Relaxed crystal structures

KGdSe2 (R-3m), relaxed in r2SCAN:
{"group": "R-3m", "cell": {"a": 4.245, "c": 22.818}, "sites": [["K", "3a", 0, 0, 0], ["Gd", "3b", 0, 0, 0.5], ["Se", "6c", 0, 0, 0.236]]}

K2GdReH6 (Fm-3m), relaxed in r2SCAN:
{"group": "Fm-3m", "cell": {"a": 8.037}, "sites": [["K", "8c", 0.25, 0.25, 0.25], ["Gd", "4b", 0.5, 0.5, 0.5], ["Re", "4a", 0, 0, 0], ["H", "24e", 0.2235, 0, 0]]}

KLi2GdAs2 (P-3m1), relaxed in r2SCAN:
{"group": "P-3m1", "cell": {"a": 4.35, "c": 8.499}, "sites": [["Gd", "1a", 0, 0, 0], ["K", "1b", 0, 0, 0.5], ["As", "2d", "1/3", "2/3", 0.2], ["Li", "2d", "2/3", "1/3", 0.234]]}

KLi2Gd2As3 (R-3m), relaxed in r2SCAN:
{"group": "R-3m", "cell": {"a": 4.286, "c": 35.747}, "sites": [["As", "3a", 0, 0, 0], ["K", "3b", 0, 0, 0.5], ["Gd", "6c", 0, 0, 0.3797], ["As", "6c", 0, 0, 0.7615], ["Li", "6c", 0, 0, 0.1035]]}

KLi2GdN2 (P-3m1), relaxed in r2SCAN:
{"group": "P-3m1", "cell": {"a": 3.576, "c": 7.657}, "sites": [["Gd", "1a", 0, 0, 0], ["K", "1b", 0, 0, 0.5], ["N", "2d", "1/3", "2/3", 0.1859], ["Li", "2d", "2/3", "1/3", 0.2369]]}

KGdBe2Ge2 (P-3m1), relaxed in r2SCAN:
{"group": "P-3m1", "cell": {"a": 3.994, "c": 9.307}, "sites": [["Gd", "1a", 0, 0, 0], ["K", "1b", 0, 0, 0.5], ["Ge", "2d", "1/3", "2/3", 0.2112], ["Be", "2d", "2/3", "1/3", 0.2131]]}

KGdCu2As2 (P-3m1), relaxed in r2SCAN:
{"group": "P-3m1", "cell": {"a": 4.159, "c": 8.802}, "sites": [["Gd", "1a", 0, 0, 0], ["K", "1b", 0, 0, 0.5], ["As", "2d", "1/3", "2/3", 0.2111], ["Cu", "2d", "2/3", "1/3", 0.214]]}

KLi2Gd2As3 (P-6m2), relaxed in r2SCAN:
{"group": "P-6m2", "cell": {"a": 4.262, "c": 12.254}, "sites": [["As", "1a", 0, 0, 0], ["K", "1d", "1/3", "2/3", 0.5], ["Gd", "2h", "1/3", "2/3", 0.1448], ["As", "2i", "2/3", "1/3", 0.2859], ["Li", "2g", 0, 0, 0.3105]]}
